Relaxed point defects in Ti6Al2N (I4/mmm)

Each is one defect in a periodic cell, named by the atoms that it adds and removes. Nearby atoms may have rearranged, and its site needn't be the most stable one. Unless it was free, the lattice is the bulk crystal's, which may come from another functional.

Cu in place of one Ti atom (Al12CuN6Ti35, net moment 3.8 μB), relaxed in r2SCAN:
54
Lattice="-5.845 0 7.9495 -5.845 0 -7.9495 2.9225 -8.7676 3.9747" pbc="T T T"
N -5.843 0 -7.945
Cu -5.837 0 -5.904
Ti -4.402 -4.383 -3.996
N -2.957 -2.897 -3.967
Ti -7.252 -1.409 -4.034
Ti -4.438 -1.41 -4.035
Ti -5.876 -5.793 -2.085
Al -2.925 -5.809 -2.013
Al -5.843 -2.895 -1.986
Al -8.751 0 -1.979
Ti -5.842 0 -2.007
Al -2.94 0 -1.98
Ti -2.924 -2.879 -1.88
Ti -4.33 -7.358 -0.06
Ti -1.516 -7.357 -0.06
N -5.812 -5.878 0.016
N -0.035 -5.87 0.007
Ti -7.303 -4.386 0.002
Ti -4.366 -4.398 -0.024
Ti -1.479 -4.385 -0.022
Ti -10.238 -1.457 0.035
Ti -7.326 -1.475 0.027
Ti -4.365 -1.477 0.033
Ti -1.451 -1.455 0.04
N -5.844 0 0.051
Ti -8.735 -2.973 1.889
Ti -2.953 -2.975 1.89
Al -8.77 -5.86 1.989
Al -2.92 -5.873 1.989
Al -0.003 -2.958 1.962
Al -5.843 -2.932 1.994
Al -8.756 0 1.969
Al -2.936 0 1.973
Ti -5.843 -5.856 2.107
Ti -0.001 -5.888 2.095
Ti -5.85 0 2.114
Ti -7.32 -1.447 3.95
Ti -7.315 -7.31 4.01
Ti -4.403 -7.292 4.002
Ti -1.443 -7.291 4.007
Ti 1.472 -7.312 4.015
Ti -7.304 -4.389 3.979
Ti -4.381 -4.382 3.977
Ti -1.444 -4.37 3.951
N -2.889 -2.89 3.991
Ti -4.375 -1.448 3.952
Ti -5.853 0 5.821
Ti -5.812 -5.795 5.864
Al -2.92 -5.835 5.969
Al -5.848 -2.907 5.963
Ti -2.921 -2.911 6.081
Ti -4.398 -7.32 7.925
Ti -1.453 -7.319 7.927
Ti -4.382 -4.378 7.954

Cu in place of one Al atom (Al11CuN6Ti36, net moment 7.5 μB), relaxed in r2SCAN:
54
Lattice="-5.845 0 7.9495 -5.845 0 -7.9495 2.9225 -8.7676 3.9747" pbc="T T T"
Ti -5.848 -0.015 -5.874
N -2.924 -8.759 -3.972
Ti -4.38 -4.395 -3.968
N -2.924 -2.931 -3.972
Ti -7.295 -1.449 -3.975
Ti -4.396 -1.447 -3.97
Ti -5.854 -5.845 -2.075
Cu -2.925 -5.845 -1.986
Al -5.842 -2.925 -1.987
Ti -2.926 -2.907 -1.899
Ti -4.372 -7.305 -0.001
Ti -1.476 -7.302 -0.004
N -5.837 -5.845 -0.006
N -0.009 -5.845 -0.006
Ti -7.315 -4.365 -0.005
Ti -4.372 -4.386 -0.001
Ti -1.476 -4.389 -0.004
Ti -10.214 -1.472 0.003
Ti -7.318 -1.472 -0.003
Ti -4.373 -1.474 0
Ti -1.474 -1.475 0.005
Ti -2.92 -8.766 1.89
Ti -8.768 -2.924 1.884
Ti -2.92 -2.924 1.89
Al -5.849 -8.764 1.987
Al 0.004 -8.761 1.985
Al -8.767 -5.845 1.985
Al -2.923 -5.845 1.984
Al -5.849 -2.926 1.987
Al 0.004 -2.929 1.985
Ti -5.843 -5.845 2.085
Ti -0.003 -5.845 2.084
Ti -5.843 -0.001 2.087
N -2.921 -8.762 3.976
Ti -7.312 -7.294 3.982
Ti -4.401 -7.297 3.975
Ti -1.443 -7.296 3.977
Ti 1.465 -7.295 3.981
Ti -7.312 -4.396 3.982
Ti -4.401 -4.393 3.975
Ti -1.443 -4.394 3.977
N -2.921 -2.928 3.976
Ti -7.292 -1.451 3.977
Ti -4.395 -1.451 3.972
Ti -5.836 -5.845 5.875
Al -5.848 -8.766 5.963
Al 0.003 -8.765 5.963
Al -2.921 -5.845 5.967
Al -5.848 -2.924 5.963
Ti -2.92 -2.922 6.062
Ti -4.372 -7.322 7.944
Ti -1.47 -7.325 7.944
Ti -4.372 -4.368 7.944
Ti -2.923 -8.766 9.834

Cu in place of one N atom (Al12CuN5Ti36, net moment 4.6 μB), relaxed in r2SCAN:
54
Lattice="-5.845 0 7.9495 -5.845 0 -7.9495 2.9225 -8.7676 3.9747" pbc="T T T"
Ti -5.848 0 -5.662
Ti -4.407 -4.36 -3.976
N -2.923 -2.915 -3.975
Ti -7.306 -1.466 -3.949
Ti -4.391 -1.454 -3.949
Ti -5.877 -5.799 -2.064
Ti -5.846 0 -2.099
Al -2.927 -5.859 -1.998
Al -5.847 -2.921 -1.989
Al -8.78 0 -1.977
Al -2.91 0 -1.97
Ti -2.954 -2.945 -1.906
Ti -4.384 -7.301 0.026
Ti -1.468 -7.313 0.025
N 0 -5.852 0
N -5.845 -5.82 0
Ti -7.325 -4.35 0
Ti -4.366 -4.35 0
Ti -1.484 -4.408 -0.001
Ti -10.057 -1.635 -0.004
Ti -1.633 -1.635 0.004
Ti -7.279 -1.484 -0.007
Ti -4.411 -1.484 0.007
N -5.845 0 0
Cu 0 0 0
Ti -2.955 -2.968 1.911
Ti -8.736 -2.945 1.906
Al -8.763 -5.859 1.998
Al -2.925 -5.847 1.986
Al -5.843 -2.921 1.989
Al -0.004 -2.908 1.976
Al -8.78 0 1.97
Al -2.91 0 1.977
Ti -5.813 -5.799 2.064
Ti -0.032 -5.822 2.069
Ti -5.844 0 2.099
Ti -7.3 -1.454 3.949
Ti -4.384 -1.466 3.949
Ti -4.357 -7.284 3.968
Ti -1.488 -7.284 3.981
Ti -7.135 -7.132 3.971
Ti 1.29 -7.132 3.979
Ti -7.283 -4.36 3.976
Ti -4.402 -4.417 3.975
Ti -1.443 -4.417 3.974
N -2.923 -2.947 3.975
Ti -5.842 0 5.662
Ti -5.813 -5.822 5.88
Al -2.92 -5.847 5.964
Ti -2.89 -2.968 6.039
Al -5.841 -2.908 5.973
Ti -4.377 -7.313 7.924
Ti -1.461 -7.301 7.923
Ti -4.361 -4.408 7.951
